Relaxed structures: Fm-3m NdSe(100) on Fd-3m Fe3O4(100)

2 cells of NdSe(100) on 1 of Fe3O4(100), with [010] along [011]; the film is strained by −1.1% and −1.1% in the plane and +0.4% along its normal. The learned potential PET-MAD placed the film on the substrate, for up to three pairs of terminations. DFT then relaxed up to 6 Å on each side of the interface, with the rest of the substrate held and the rest of the film rigid, and the same atoms of each slab alone.

The interface (18 Fe, 8 Nd, 24 O and 8 Se atoms), relaxed in r2SCAN+rVV10:
58
Lattice="5.8903 0 0 0 5.8903 0 0 0 38.4" pbc="T T F"
O 2.945 1.528 7.649
O 2.945 4.362 7.649
O 0 1.528 7.728
Fe 1.473 2.945 7.689
Fe 4.418 2.945 7.689
O 0 4.362 7.728
Fe 2.945 0 8.73
O 1.417 2.945 9.732
O 4.473 2.945 9.732
O 1.417 0 9.811
O 4.473 0 9.811
Fe 0 1.473 9.771
Fe 0 4.418 9.771
Fe 2.945 2.945 10.813
O 0 1.417 11.815
O 0 4.473 11.815
Fe 1.473 0 11.854
Fe 4.418 0 11.854
O 2.945 1.417 11.893
O 2.945 4.473 11.893
Fe 0 2.945 12.895
O 1.625 0.009 13.914
O 4.442 0.038 13.907
O 1.549 2.947 13.913
Fe 3.027 4.43 13.931
Fe 2.993 1.528 14.015
O 4.385 2.961 14.01
Fe 0.076 0.022 14.965
Fe 1.605 2.885 15.89
O 3.026 1.466 16.075
O 0.112 1.56 16.092
O 3.043 4.253 16.058
O 0.15 4.394 16.083
Fe 4.554 2.928 16.152
Fe 3.004 5.801 17.1
Fe 0.051 4.47 18.009
Fe 0.068 1.134 18.102
O 4.441 5.795 18.346
O 4.716 2.82 18.376
O 1.586 5.82 18.363
O 1.202 2.894 18.555
Fe 2.978 2.839 18.82
Nd 2.994 5.464 20.248
Nd 0.025 2.538 20.603
Se 0.041 5.454 21.246
Se 2.98 2.484 21.368
Se 0.041 2.499 24.073
Se 2.986 5.448 24.118
Nd 0.04 5.445 24.213
Nd 2.986 2.504 24.263
Nd 0.04 2.498 27.194
Se 2.985 2.498 27.151
Se 0.04 5.443 27.151
Nd 2.985 5.443 27.194
Nd 2.982 2.502 30.069
Nd 0.037 5.448 30.069
Se 0.037 2.502 30.408
Se 2.983 5.448 30.408

The strained slab of Fm-3m NdSe(100) alone (8 Nd and 8 Se atoms), relaxed in r2SCAN+rVV10:
16
Lattice="5.8903 0 0 0 5.8903 0 0 0 23.04" pbc="T T F"
Se 5.885 0.004 6.801
Se 2.94 2.95 6.8
Nd 2.94 0.004 7.224
Nd 5.885 2.95 7.224
Nd 5.887 0.002 9.864
Nd 2.942 2.947 9.863
Se 2.942 0.002 10.119
Se 5.887 2.947 10.119
Se 2.943 2.943 13.016
Se 5.888 5.888 13.016
Nd 5.889 2.943 13.058
Nd 2.944 5.888 13.058
Nd 5.886 0.003 15.934
Nd 2.94 2.948 15.934
Se 2.941 0.003 16.272
Se 5.886 2.948 16.272

The interface (18 Fe, 8 Nd, 24 O and 8 Se atoms), relaxed in r2SCAN+rVV10:
58
Lattice="5.8903 0 0 0 5.8903 0 0 0 38.4" pbc="T T F"
Fe 0 0 7.424
O 2.945 1.528 8.426
O 2.945 4.362 8.426
O 0 1.528 8.504
Fe 1.473 2.945 8.465
Fe 4.418 2.945 8.465
O 0 4.362 8.504
Fe 2.945 0 9.506
Fe 0 1.473 10.548
O 1.417 2.945 10.508
O 4.473 2.945 10.508
Fe 0 4.418 10.548
O 1.417 0 10.587
O 4.473 0 10.587
Fe 2.945 2.945 11.589
Fe 1.473 0 12.63
Fe 4.418 0 12.63
O 0 1.417 12.591
O 0 4.473 12.591
O 2.945 1.417 12.67
O 2.945 4.473 12.67
Fe 0 2.945 13.671
O 4.425 0.026 14.649
O 1.627 0.013 14.688
O 1.551 2.942 14.683
Fe 3.015 4.406 14.739
Fe 2.996 1.516 14.793
O 4.386 2.951 14.79
Fe 0.053 0.034 15.709
Fe 1.655 2.841 16.668
O 3.006 4.322 16.803
O 0.049 4.374 16.754
O 0.116 1.529 16.852
O 3.153 1.525 16.862
Fe 4.539 2.972 17.034
Fe 3.116 5.798 17.931
Fe 0.692 4.526 18.569
Fe 5.82 1.665 18.849
O 1.549 2.896 18.905
O 1.502 0.235 19.109
O 4.705 3.352 19.142
O 4.405 0.384 19.323
Nd 2.833 1.851 20.412
Nd 5.319 4.789 21.014
Se 5.741 1.833 21.819
Se 2.52 4.709 21.802
Se 5.585 4.747 24.614
Se 2.67 1.793 24.67
Nd 5.615 1.802 24.704
Nd 2.643 4.738 24.692
Nd 2.657 1.806 27.704
Se 5.601 1.806 27.662
Se 2.656 4.751 27.662
Nd 5.602 4.751 27.704
Nd 5.598 1.811 30.579
Nd 2.653 4.756 30.579
Se 2.654 1.811 30.918
Se 5.599 4.756 30.918
